Relaxed structures: Pca21 HfO2(210) on P63mc GaN(11-20)

1 cell of HfO2(210) on 2 of GaN(11-20), with [001] along [0001]; the film is strained by +2.9% and −2.5% in the plane and +0.3% along its normal. The learned potential PET-MAD placed the film on the substrate, for up to three pairs of terminations. DFT then relaxed up to 6 Å on each side of the interface, with the rest of the substrate held and the rest of the film rigid, and the same atoms of each slab alone.

The interface (48 Ga, 32 Hf, 48 N and 64 O atoms), relaxed in r2SCAN+rVV10:
192
Lattice="5.1828 0 0 0 11.0241 0 0 0 50.4" pbc="T T F"
N 3.25 0.934 6.711
N 0.658 4.575 6.712
N 3.25 6.446 6.711
N 0.658 10.087 6.712
Ga 5.057 0.725 6.939
Ga 2.465 4.783 6.937
Ga 5.057 6.237 6.939
Ga 2.465 10.295 6.937
N 0.642 1.835 8.298
Ga 2.592 1.857 8.26
N 3.233 3.675 8.298
Ga 5.181 3.653 8.259
N 0.642 7.347 8.298
Ga 2.592 7.369 8.26
N 3.233 9.187 8.298
Ga 5.181 9.165 8.259
N 3.223 0.927 9.888
Ga 5.177 0.911 9.915
N 0.632 4.583 9.887
Ga 2.586 4.6 9.915
N 3.223 6.439 9.888
Ga 5.177 6.424 9.915
N 0.632 10.095 9.887
Ga 2.586 10.112 9.915
N 0.639 1.837 11.482
Ga 2.591 1.837 11.482
Ga 0 3.675 11.482
N 3.23 3.675 11.482
N 0.639 7.349 11.482
Ga 2.591 7.349 11.482
Ga 0 9.187 11.482
N 3.23 9.187 11.482
Ga 0 0.919 13.073
N 3.23 0.919 13.073
N 0.639 4.593 13.073
Ga 2.591 4.593 13.073
Ga 0 6.431 13.073
N 3.23 6.431 13.073
N 0.639 10.105 13.073
Ga 2.591 10.105 13.073
N 0.639 1.837 14.665
Ga 2.591 1.837 14.665
Ga 0 3.675 14.665
N 3.23 3.675 14.665
N 0.639 7.349 14.665
Ga 2.591 7.349 14.665
Ga 0 9.187 14.665
N 3.23 9.187 14.665
Ga 0 0.919 16.256
N 3.23 0.919 16.256
N 0.639 4.593 16.256
Ga 2.591 4.593 16.256
Ga 0 6.431 16.256
N 3.23 6.431 16.256
N 0.639 10.105 16.256
Ga 2.591 10.105 16.256
N 0.639 1.837 17.847
Ga 2.591 1.837 17.847
Ga 0 3.675 17.847
N 3.23 3.675 17.847
N 0.639 7.349 17.847
Ga 2.591 7.349 17.847
Ga 0 9.187 17.847
N 3.23 9.187 17.847
N 3.233 0.923 19.43
Ga 2.581 4.595 19.427
Ga 0 6.419 19.431
N 3.234 6.426 19.416
N 0.654 10.109 19.438
Ga 2.605 10.114 19.428
Ga 0.002 0.92 19.452
N 0.627 4.576 19.459
Ga 2.575 1.846 21.003
N 3.196 3.68 21.008
N 0.661 7.334 21.007
Ga 2.612 7.363 20.993
Ga 0.035 9.172 21.013
N 3.267 9.202 21.006
N 0.622 1.8 21.074
Ga 5.146 3.641 21.051
N 3.268 6.446 22.549
N 3.23 0.95 22.603
Ga 2.523 4.636 22.583
Ga 0.022 6.356 22.6
Ga 2.666 10.137 22.601
Ga 0 0.887 22.721
N 0.555 4.521 22.688
N 0.721 10.072 22.659
Ga 2.434 1.975 24.03
Ga 0.096 8.847 24.006
Ga 2.667 7.448 24.094
N 3.435 9.258 24.138
Ga 4.867 3.541 24.23
N 2.996 3.781 24.181
N 0.8 7.154 24.167
N 0.534 1.821 24.319
O 3.229 6.381 25.554
O 2.755 1.048 25.679
Hf 1.737 5.125 26.109
Hf 3.645 10.317 26.09
O 0.126 3.699 26.187
O 2.406 8.727 26.485
O 4.985 8.763 26.479
Hf 1.134 1.905 26.686
O 2.572 3.459 26.731
O 0.295 0.078 26.825
O 0.459 6.22 27.246
Hf 3.763 7.35 27.27
O 2.841 5.574 28.041
Hf 1.113 9.418 27.954
O 2.925 10.566 28.005
Hf 3.725 3.664 28.347
O 2.371 2.006 28.636
O 4.988 2.036 28.643
O 2.418 7.964 28.907
O 4.996 7.902 28.969
O 0.385 4.383 29.197
Hf 1.115 6.276 29.251
Hf 3.706 0.558 29.549
O 0.408 10.523 29.546
Hf 1.111 2.709 30.262
O 2.983 3.85 30.252
Hf 3.705 8.088 30.642
O 2.994 9.962 30.659
O 2.429 6.388 30.923
O 2.422 1.281 31.111
O 5.017 6.354 31.065
O 5.004 1.205 31.254
O 0.391 8.717 31.541
Hf 1.133 10.588 31.558
O 0.408 3.808 31.873
Hf 3.717 4.894 31.864
Hf 1.125 7.079 32.633
O 2.999 8.163 32.625
Hf 3.724 1.386 32.94
O 2.985 3.257 32.956
O 2.414 10.766 33.244
O 2.422 5.618 33.434
O 5.017 10.69 33.389
O 5.004 5.541 33.578
O 0.391 2.029 33.864
Hf 1.133 3.9 33.881
O 0.408 8.144 34.196
Hf 3.717 9.231 34.188
O 2.999 1.475 34.948
Hf 1.125 0.391 34.956
Hf 3.724 5.722 35.263
O 2.985 7.593 35.28
O 2.414 4.078 35.567
O 5.017 4.002 35.712
O 2.422 9.954 35.758
O 5.004 9.878 35.901
O 0.391 6.365 36.187
Hf 1.133 8.236 36.204
O 0.408 1.456 36.519
Hf 3.717 2.543 36.511
Hf 1.125 4.727 37.279
O 2.999 5.811 37.272
O 2.985 0.906 37.603
Hf 3.724 10.059 37.586
O 2.414 8.414 37.891
O 5.017 8.338 38.035
O 2.422 3.266 38.081
O 5.004 3.19 38.224
Hf 1.116 1.524 38.538
O 0.361 10.698 38.547
Hf 3.804 6.817 38.829
O 0.475 5.739 38.891
Hf 1.185 9.028 39.552
O 2.931 10.198 39.614
Hf 3.642 3.308 39.864
O 3.025 5.211 39.903
O 2.331 1.743 40.226
O 2.521 7.596 40.325
O 4.94 1.682 40.403
O 5.138 7.49 40.52
Hf 1.369 5.952 40.985
O 0.069 4.153 41.093
O 0.166 9.913 41.166
Hf 3.598 0.245 41.277
O 2.7 3.593 41.895
Hf 0.987 2.332 42.091
Hf 4.033 7.856 42.219
O 2.771 9.49 42.273
O 2.814 6.288 42.588
O 2.262 0.887 42.694
O 0.194 6.224 42.663
O 4.921 0.758 42.832
Hf 4.174 4.652 42.784
Hf 0.988 10.215 42.949
O 0.183 3.354 43.61
O 5.104 8.747 43.66

The strained slab of Pca21 HfO2(210) alone (32 Hf and 64 O atoms), relaxed in r2SCAN+rVV10:
96
Lattice="5.1828 0 0 0 11.0241 0 0 0 32" pbc="T T F"
O 2.498 0.863 6.914
O 2.767 6.263 6.971
Hf 3.578 10.423 7.605
O 2.327 8.865 7.737
Hf 1.588 4.954 7.789
O 2.794 3.384 7.916
O 4.853 8.726 7.881
O 0.228 3.317 8.002
O 0.169 0.127 8.31
Hf 1.45 1.747 8.369
Hf 3.575 7.286 8.479
O 0.109 6.017 8.68
Hf 1.005 9.376 9.291
O 2.757 10.737 9.397
O 2.663 5.463 9.483
Hf 3.966 3.668 9.586
O 2.552 2.13 10.067
O 2.343 7.94 10.16
O 5.117 2.015 10.254
O 4.919 7.874 10.343
O 0.449 4.402 10.667
Hf 1.05 6.311 10.703
Hf 3.777 0.586 11.016
O 0.349 10.443 10.963
Hf 1.215 2.792 11.742
O 3.078 3.874 11.692
Hf 3.711 8.093 12.029
O 2.962 9.939 12.028
O 2.415 6.439 12.314
O 2.429 1.269 12.542
O 5.023 6.341 12.496
O 5.01 1.192 12.685
O 0.397 8.704 12.971
Hf 1.139 10.575 12.988
O 0.414 3.795 13.303
Hf 3.723 4.882 13.295
Hf 1.131 7.066 14.063
O 3.005 8.15 14.056
Hf 3.73 1.373 14.37
O 2.991 3.244 14.387
O 2.42 10.753 14.674
O 5.023 10.677 14.819
O 2.429 5.605 14.865
O 5.01 5.529 15.008
O 0.397 2.016 15.294
Hf 1.139 3.887 15.312
O 0.414 8.132 15.627
Hf 3.723 9.218 15.618
Hf 1.131 0.378 16.386
O 3.005 1.462 16.379
Hf 3.73 5.71 16.694
O 2.991 7.581 16.71
O 2.42 4.065 16.998
O 5.023 3.989 17.143
O 2.429 9.941 17.188
O 5.01 9.865 17.331
O 0.397 6.353 17.618
Hf 1.139 8.224 17.635
Hf 3.723 2.53 17.942
O 0.414 1.444 17.95
Hf 1.131 4.715 18.71
O 3.005 5.798 18.702
O 2.991 0.893 19.034
Hf 3.73 10.046 19.017
O 2.42 8.401 19.321
O 2.429 3.253 19.512
O 5.023 8.326 19.466
O 5.01 3.177 19.655
Hf 1.122 1.511 19.968
O 0.367 10.685 19.977
O 0.481 5.726 20.321
Hf 3.811 6.804 20.26
Hf 1.191 9.015 20.982
O 2.937 10.185 21.044
Hf 3.648 3.295 21.294
O 3.031 5.199 21.334
O 2.337 1.73 21.657
O 4.946 1.669 21.833
O 2.527 7.583 21.756
O 5.145 7.477 21.951
Hf 1.376 5.94 22.415
O 0.075 4.14 22.524
O 0.172 9.9 22.597
Hf 3.604 0.232 22.707
O 2.706 3.58 23.326
Hf 0.994 2.319 23.522
Hf 4.039 7.843 23.65
O 2.777 9.477 23.704
O 2.82 6.275 24.018
O 2.268 0.874 24.124
O 0.2 6.212 24.094
Hf 4.18 4.639 24.215
O 4.927 0.745 24.263
Hf 0.995 10.203 24.38
O 0.19 3.341 25.04
O 5.11 8.734 25.091
